Relaxed structures from a DFT study of Sn on Ga's site next to a vacancy of O in Ga2O3 (C2/m)

They can include metastable forms and reference structures, such as a clean host or a free molecule. Learned potentials proposed many of the starting structures, and made any amorphous part.

A periodic cell (Ga67O101Sn, charge +1), relaxed in HSE06:
169
Lattice="-3.3664 -4.563 -11.2802 -1.3865 -12.168 5.6401 -10.8923 6.084 -5.6401" pbc="T T T"
Ga -13.556 1.526 -15.269
O -13.104 -4.569 -13.452
O -13.104 -1.504 -13.499
O -13.094 1.532 -13.494
Ga -10.175 -3.035 -12.976
Ga -10.21 -0.008 -12.94
O -9.212 -1.519 -12.651
O -9.231 -4.566 -12.619
Ga -13.455 -3.007 -12.36
Ga -13.467 -6.083 -12.293
Ga -13.442 0.016 -12.336
O -11.545 -3.017 -11.691
O -11.524 -6.084 -11.551
O -5.413 -4.561 -11.643
O -11.555 0.002 -11.643
O -13.561 -7.568 -10.862
O -7.467 -6.084 -10.915
O -13.562 -4.599 -10.86
O -7.475 -3.05 -10.908
O -13.597 -1.531 -10.921
Ga -11.663 -7.744 -10.387
Ga -11.664 -4.425 -10.38
Ga -11.713 -10.696 -10.235
Ga -5.565 -6.082 -10.234
Ga -5.575 -3.043 -10.231
Ga -11.718 -1.47 -10.225
Ga -11.713 1.541 -10.234
O -9.826 -7.595 -9.878
O -3.652 -6.076 -9.917
O -9.827 -4.572 -9.874
O -9.805 -1.518 -9.913
O -9.801 1.52 -9.912
Ga -8.81 -9.133 -9.615
Ga -8.792 -6.084 -9.626
Ga -8.812 -3.034 -9.609
Ga -8.809 0.002 -9.618
O -12.059 -12.188 -9.075
O -12.026 -9.135 -9.097
O -5.905 -7.601 -9.076
O -5.908 -4.563 -9.076
O -12.026 -3.033 -9.09
O -5.912 -1.523 -9.074
O -12.061 0.024 -9.067
O -12.057 3.054 -9.077
O -8.346 -12.168 -7.846
O -8.357 -9.125 -7.845
O -8.371 -6.084 -7.85
O -8.364 -3.041 -7.837
O -8.352 -0.002 -7.842
Sn -11.776 -6.081 -7.69
Ga -5.461 -13.687 -7.298
Ga -5.459 -10.646 -7.298
Ga -11.583 -9.147 -7.301
Ga -5.452 -7.6 -7.301
Ga -5.449 -4.559 -7.302
Ga -11.582 -3.017 -7.294
Ga -5.459 -1.524 -7.299
Ga -11.595 0.02 -7.292
Ga -11.593 3.052 -7.303
O -4.471 -12.167 -6.991
O -10.602 -10.662 -7.018
O -4.464 -9.127 -7.001
O -10.619 -7.611 -7.005
O -4.46 -6.081 -7.012
O -10.619 -4.554 -6.994
O -4.457 -3.037 -7.016
O -10.605 -1.499 -7.008
O -10.603 1.534 -7.006
O -10.602 4.569 -7.01
Ga -8.687 -13.685 -6.683
Ga -8.687 -10.65 -6.686
Ga -8.7 -7.605 -6.683
Ga -8.699 -4.566 -6.68
Ga -2.545 -3.038 -6.685
Ga -8.693 -1.518 -6.678
Ga -8.69 1.52 -6.69
O -6.802 -13.694 -6.001
O -6.799 -10.647 -6.003
O -12.937 -9.128 -6.011
O -6.798 -7.606 -6.01
O -12.954 -6.08 -5.987
O -6.799 -4.563 -6.013
O -6.799 -1.524 -5.996
O -6.798 1.517 -6.007
O -8.852 -12.17 -5.276
O -8.853 -9.128 -5.282
O -8.848 -6.087 -5.288
O -2.711 -4.56 -5.282
O -8.853 -3.039 -5.268
O -2.721 -1.524 -5.272
O -8.85 -0.003 -5.268
O -8.848 3.043 -5.287
Ga -6.964 -12.169 -4.592
Ga -6.961 -9.129 -4.598
Ga -13.095 -7.595 -4.594
Ga -6.955 -6.093 -4.61
Ga -6.96 -3.045 -4.601
Ga -6.96 -0.01 -4.599
Ga -6.959 3.029 -4.609
O -5.039 -15.204 -4.27
O -5.044 -12.168 -4.267
O -5.038 -9.131 -4.272
O -11.188 -7.612 -4.269
O -5.04 -6.088 -4.274
O -5.05 -3.047 -4.263
O -5.049 -0.002 -4.261
O -11.178 1.519 -4.254
O -11.18 -4.552 -4.246
O -11.18 -1.518 -4.25
Ga -4.063 -13.688 -3.964
Ga -4.065 -10.647 -3.961
Ga -10.196 -9.129 -3.985
Ga -4.054 -7.607 -3.981
Ga -10.207 -6.088 -4.012
Ga -4.054 -4.566 -3.984
Ga -10.188 -3.036 -3.962
Ga -4.063 -1.526 -3.973
Ga -10.188 0 -3.963
Ga -10.194 3.048 -3.997
O -7.298 -4.57 -3.453
O -7.295 -10.648 -3.439
O -7.29 -7.609 -3.442
O -7.304 -1.527 -3.419
O -7.302 1.514 -3.448
O -3.565 -13.666 -2.197
O -3.565 -10.665 -2.196
O -9.731 -9.133 -2.212
O -3.585 -7.612 -2.208
O -9.741 -6.099 -2.23
O -3.611 -4.564 -2.203
O -9.734 -3.033 -2.172
O -3.616 -1.523 -2.196
O -3.614 1.519 -2.198
Ga -6.845 -10.648 -1.664
Ga -6.832 -7.617 -1.669
Ga -6.803 -4.583 -1.701
Ga -6.832 -1.527 -1.654
O -5.858 -12.169 -1.371
O -5.84 -9.136 -1.379
O -5.839 -6.1 -1.375
O -11.99 -4.557 -1.358
O -5.863 -3.05 -1.34
Ga -10.074 -7.616 -1.066
Ga -10.086 -4.599 -1.089
Ga -3.969 -12.165 -0.996
Ga -3.929 -9.124 -1.041
Ga -3.928 -6.091 -1.046
Ga -3.931 -3.048 -1.043
Ga -3.933 0.001 -1.042
O -2.041 -9.119 -0.363
O -8.181 -7.61 -0.371
O -2.046 -6.076 -0.357
O -8.175 -4.592 -0.417
O -2.044 -3.04 -0.362
O -4.104 -10.64 0.369
O -4.094 -7.604 0.363
O -10.227 -6.074 0.352
O -4.104 -4.554 0.37
Ga -2.197 -10.643 1.047
Ga -2.203 -7.602 1.052
Ga -2.204 -4.561 1.051
O -6.434 -9.125 1.37
O -6.434 -6.087 1.363
Ga -5.448 -10.646 1.664
Ga -5.439 -7.607 1.659
O -2.546 -12.16 2.209
O -2.544 -9.124 2.207
O -2.543 -6.081 2.208
Ga -2.087 -12.165 3.981

A periodic cell (Ga67O101Sn, charge +1), relaxed in DD-r2SCAN (26.5% exact exchange):
169
Lattice="-3.3153 -4.5262 -11.2031 -1.3831 -12.0698 5.6015 -10.7797 6.0349 -5.6015" pbc="T T T"
Ga -13.396 1.513 -15.163
O -12.946 -4.531 -13.359
O -12.948 -1.492 -13.404
O -12.938 1.52 -13.401
Ga -10.062 -3.01 -12.885
Ga -10.095 -0.008 -12.85
O -9.099 -1.506 -12.566
O -9.119 -4.529 -12.535
Ga -13.302 -2.984 -12.27
Ga -13.315 -6.034 -12.208
Ga -13.291 0.016 -12.25
O -5.337 -4.524 -11.56
O -11.412 -2.991 -11.603
O -11.422 0.003 -11.559
O -11.393 -6.035 -11.468
O -13.416 -7.509 -10.79
O -7.377 -6.035 -10.845
O -13.418 -4.559 -10.788
O -7.386 -3.025 -10.837
O -13.451 -1.518 -10.848
Ga -11.534 -7.677 -10.309
Ga -11.536 -4.393 -10.302
Ga -11.584 -10.608 -10.164
Ga -5.494 -6.033 -10.165
Ga -5.506 -3.019 -10.162
Ga -11.589 -1.46 -10.155
Ga -11.586 1.528 -10.163
O -9.713 -7.533 -9.808
O -3.602 -6.028 -9.845
O -9.713 -4.535 -9.804
O -9.695 -1.506 -9.841
O -9.692 1.508 -9.841
Ga -8.682 -6.034 -9.558
Ga -8.703 0.003 -9.551
Ga -8.702 -9.058 -9.548
Ga -8.704 -3.009 -9.542
O -11.935 -12.088 -9.011
O -11.901 -9.059 -9.031
O -5.842 -7.54 -9.012
O -5.845 -4.527 -9.013
O -11.901 -3.009 -9.024
O -5.848 -1.511 -9.012
O -11.937 0.023 -9.004
O -11.934 3.03 -9.014
O -8.244 -12.07 -7.792
O -8.257 -9.05 -7.79
O -8.27 -6.034 -7.794
O -8.262 -3.016 -7.782
O -8.25 -0.002 -7.788
Sn -11.652 -6.031 -7.642
Ga -5.389 -4.523 -7.251
Ga -11.474 3.029 -7.253
Ga -5.401 -13.576 -7.249
Ga -5.399 -10.56 -7.248
Ga -11.463 -9.074 -7.248
Ga -5.392 -7.54 -7.25
Ga -11.462 -2.99 -7.242
Ga -5.4 -1.512 -7.249
Ga -11.476 0.021 -7.242
O -10.485 -10.577 -6.97
O -4.406 -9.053 -6.955
O -10.504 -7.548 -6.957
O -4.403 -6.032 -6.966
O -4.401 -3.012 -6.97
O -10.489 -1.485 -6.96
O -10.487 1.523 -6.96
O -10.486 4.534 -6.964
O -4.413 -12.069 -6.944
O -10.504 -4.517 -6.947
Ga -8.59 -13.574 -6.636
Ga -8.59 -10.563 -6.639
Ga -8.604 -7.543 -6.635
Ga -8.603 -4.528 -6.631
Ga -2.508 -3.013 -6.639
Ga -8.596 -1.504 -6.63
Ga -8.593 1.508 -6.641
O -6.724 -13.583 -5.955
O -6.721 -10.56 -5.957
O -12.801 -9.053 -5.966
O -6.721 -7.544 -5.964
O -12.814 -6.03 -5.95
O -6.721 -4.525 -5.966
O -6.721 -1.511 -5.951
O -6.72 1.506 -5.961
O -8.757 -6.037 -5.252
O -8.756 3.02 -5.252
O -8.76 -12.072 -5.242
O -8.762 -9.053 -5.247
O -2.678 -4.523 -5.248
O -8.762 -3.014 -5.234
O -2.686 -1.51 -5.24
O -8.759 -0.002 -5.234
Ga -6.892 -12.071 -4.56
Ga -6.889 -9.053 -4.566
Ga -12.962 -7.534 -4.565
Ga -6.883 -6.042 -4.577
Ga -6.887 -3.02 -4.569
Ga -6.886 -0.008 -4.566
Ga -6.885 3.006 -4.576
O -4.987 -15.084 -4.238
O -4.992 -12.07 -4.236
O -4.986 -9.054 -4.24
O -11.076 -7.551 -4.236
O -4.987 -6.037 -4.241
O -11.068 -4.514 -4.213
O -4.995 -3.021 -4.23
O -11.068 -1.506 -4.216
O -4.994 -0.001 -4.229
O -11.066 1.506 -4.221
Ga -10.087 -9.055 -3.955
Ga -4.003 -7.544 -3.953
Ga -10.098 -6.038 -3.982
Ga -4.003 -4.528 -3.956
Ga -10.085 3.023 -3.967
Ga -4.016 -13.578 -3.938
Ga -4.018 -10.559 -3.936
Ga -10.078 -3.011 -3.931
Ga -4.01 -1.512 -3.945
Ga -10.078 0 -3.934
O -7.228 -10.561 -3.414
O -7.223 -7.546 -3.417
O -7.23 -4.532 -3.427
O -7.236 -1.513 -3.395
O -7.234 1.503 -3.422
O -3.524 -13.556 -2.183
O -3.524 -10.578 -2.182
O -9.626 -9.059 -2.195
O -3.538 -7.55 -2.193
O -9.636 -6.048 -2.213
O -3.563 -4.527 -2.188
O -9.627 -3.008 -2.156
O -3.567 -1.51 -2.182
O -3.566 1.508 -2.183
Ga -6.783 -10.561 -1.652
Ga -6.769 -7.555 -1.656
Ga -6.741 -4.546 -1.687
Ga -6.771 -1.514 -1.64
O -5.799 -12.071 -1.364
O -5.781 -9.062 -1.371
O -5.779 -6.051 -1.367
O -11.871 -4.518 -1.35
O -5.803 -3.024 -1.333
Ga -9.974 -7.554 -1.056
Ga -9.985 -4.559 -1.077
Ga -3.929 -12.067 -0.99
Ga -3.888 -9.05 -1.033
Ga -3.886 -6.041 -1.037
Ga -3.89 -3.022 -1.035
Ga -3.892 0.001 -1.034
O -2.017 -9.045 -0.356
O -8.1 -7.548 -0.364
O -2.022 -6.027 -0.35
O -8.093 -4.555 -0.406
O -2.02 -3.015 -0.356
O -10.132 -6.024 0.348
O -4.066 -10.554 0.362
O -4.058 -7.542 0.358
O -4.067 -4.518 0.364
Ga -2.177 -10.556 1.038
Ga -2.184 -7.54 1.046
Ga -2.185 -4.524 1.043
O -6.376 -9.051 1.364
O -6.376 -6.037 1.357
Ga -5.384 -7.545 1.649
Ga -5.392 -10.559 1.653
O -2.53 -12.062 2.192
O -2.531 -9.05 2.192
O -2.53 -6.032 2.194
Ga -2.078 -12.065 3.952

A periodic cell (Ga67O101Sn, charge +1), relaxed in r2SCAN:
169
Lattice="-3.3555 -4.5596 -11.2827 -1.3864 -12.1589 5.6413 -10.8701 6.0794 -5.6413" pbc="T T T"
Ga -13.518 1.524 -15.268
O -13.055 -4.565 -13.454
O -13.056 -1.504 -13.499
O -13.046 1.531 -13.495
Ga -10.156 -3.033 -12.979
Ga -10.19 -0.008 -12.944
O -9.187 -1.517 -12.657
O -9.206 -4.562 -12.626
Ga -13.421 -3.007 -12.358
Ga -13.433 -6.078 -12.296
Ga -13.41 0.016 -12.338
O -11.514 -3.012 -11.684
O -5.393 -4.557 -11.639
O -11.524 0.004 -11.639
O -11.495 -6.079 -11.549
O -13.535 -7.565 -10.869
O -7.448 -6.079 -10.925
O -13.536 -4.592 -10.867
O -7.458 -3.047 -10.916
O -13.57 -1.528 -10.928
Ga -11.636 -7.734 -10.381
Ga -11.637 -4.426 -10.374
Ga -11.686 -10.686 -10.236
Ga -5.549 -6.077 -10.235
Ga -5.562 -3.041 -10.233
Ga -11.691 -1.47 -10.227
Ga -11.688 1.539 -10.234
O -9.8 -7.589 -9.875
O -3.642 -6.073 -9.912
O -9.8 -4.568 -9.871
O -9.782 -1.516 -9.909
O -9.78 1.52 -9.908
Ga -8.781 -9.126 -9.613
Ga -8.761 -6.079 -9.624
Ga -8.784 -3.031 -9.607
Ga -8.783 0.003 -9.616
O -12.049 -12.177 -9.076
O -12.014 -9.127 -9.095
O -5.907 -7.596 -9.077
O -5.911 -4.56 -9.078
O -12.013 -3.03 -9.089
O -5.914 -1.522 -9.076
O -12.051 0.023 -9.069
O -12.047 3.052 -9.079
O -8.309 -12.159 -7.847
O -8.321 -9.117 -7.845
O -8.333 -6.079 -7.85
O -8.326 -3.038 -7.837
O -8.314 -0.001 -7.843
Sn -11.76 -6.075 -7.706
Ga -5.452 -13.676 -7.303
Ga -5.45 -10.638 -7.302
Ga -11.56 -9.14 -7.302
Ga -5.443 -7.595 -7.304
Ga -5.44 -4.556 -7.305
Ga -11.558 -3.013 -7.295
Ga -5.451 -1.523 -7.303
Ga -11.574 0.021 -7.296
Ga -11.572 3.051 -7.307
O -4.456 -12.158 -6.996
O -10.575 -10.655 -7.022
O -4.45 -9.12 -7.006
O -10.594 -7.603 -7.008
O -4.446 -6.076 -7.018
O -10.594 -4.551 -6.997
O -4.443 -3.034 -7.022
O -10.578 -1.496 -7.012
O -10.577 1.534 -7.012
O -10.576 4.567 -7.015
Ga -8.666 -13.675 -6.685
Ga -8.665 -10.641 -6.687
Ga -8.68 -7.598 -6.684
Ga -8.679 -4.562 -6.68
Ga -2.535 -3.036 -6.687
Ga -8.671 -1.515 -6.679
Ga -8.669 1.519 -6.69
O -6.783 -13.683 -5.995
O -6.78 -10.639 -5.997
O -12.907 -9.12 -6.006
O -6.78 -7.6 -6.004
O -12.923 -6.075 -5.985
O -6.78 -4.559 -6.007
O -6.78 -1.522 -5.991
O -6.779 1.517 -6.001
O -8.835 -12.161 -5.282
O -8.837 -9.12 -5.288
O -8.832 -6.081 -5.293
O -2.706 -4.556 -5.288
O -8.837 -3.036 -5.274
O -2.715 -1.522 -5.279
O -8.834 -0.001 -5.274
O -8.831 3.042 -5.292
Ga -6.951 -12.16 -4.592
Ga -6.948 -9.12 -4.598
Ga -13.068 -7.589 -4.596
Ga -6.942 -6.087 -4.608
Ga -6.946 -3.043 -4.6
Ga -6.945 -0.008 -4.597
Ga -6.944 3.029 -4.607
O -5.031 -15.195 -4.265
O -5.036 -12.159 -4.264
O -5.03 -9.121 -4.267
O -11.167 -7.606 -4.263
O -5.031 -6.082 -4.268
O -5.04 -3.044 -4.257
O -5.038 -0.001 -4.256
O -11.159 -4.548 -4.24
O -11.158 -1.517 -4.244
O -11.157 1.518 -4.249
Ga -4.052 -13.679 -3.963
Ga -4.055 -10.637 -3.961
Ga -10.17 -9.121 -3.981
Ga -4.039 -7.6 -3.978
Ga -10.18 -6.083 -4.008
Ga -4.039 -4.562 -3.981
Ga -10.161 -3.033 -3.958
Ga -4.048 -1.524 -3.971
Ga -10.161 0 -3.96
Ga -10.167 3.045 -3.992
O -7.301 -4.566 -3.451
O -7.297 -10.639 -3.439
O -7.293 -7.602 -3.442
O -7.305 -1.525 -3.42
O -7.304 1.514 -3.447
O -3.541 -13.655 -2.199
O -3.541 -10.658 -2.198
O -9.694 -9.125 -2.211
O -3.559 -7.606 -2.208
O -9.704 -6.092 -2.228
O -3.584 -4.561 -2.203
O -9.695 -3.03 -2.171
O -3.588 -1.522 -2.197
O -3.587 1.519 -2.198
Ga -6.837 -10.639 -1.666
Ga -6.823 -7.611 -1.671
Ga -6.795 -4.579 -1.702
Ga -6.824 -1.525 -1.656
O -5.845 -12.16 -1.376
O -5.826 -9.129 -1.384
O -5.825 -6.095 -1.379
O -11.964 -4.552 -1.361
O -5.849 -3.047 -1.344
Ga -10.053 -7.609 -1.065
Ga -10.064 -4.592 -1.085
Ga -3.961 -12.156 -0.995
Ga -3.919 -9.117 -1.041
Ga -3.918 -6.085 -1.046
Ga -3.921 -3.045 -1.044
Ga -3.923 0.001 -1.043
O -2.032 -9.112 -0.357
O -8.161 -7.605 -0.364
O -2.037 -6.071 -0.35
O -8.155 -4.59 -0.407
O -2.035 -3.037 -0.356
O -10.21 -6.07 0.348
O -4.099 -10.63 0.363
O -4.089 -7.598 0.358
O -4.098 -4.552 0.364
Ga -2.192 -10.635 1.047
Ga -2.2 -7.596 1.054
Ga -2.2 -4.557 1.052
O -6.424 -9.118 1.376
O -6.423 -6.082 1.369
Ga -5.432 -10.637 1.668
Ga -5.424 -7.602 1.664
O -2.557 -12.151 2.208
O -2.556 -9.117 2.208
O -2.556 -6.076 2.209
Ga -2.088 -12.154 3.979
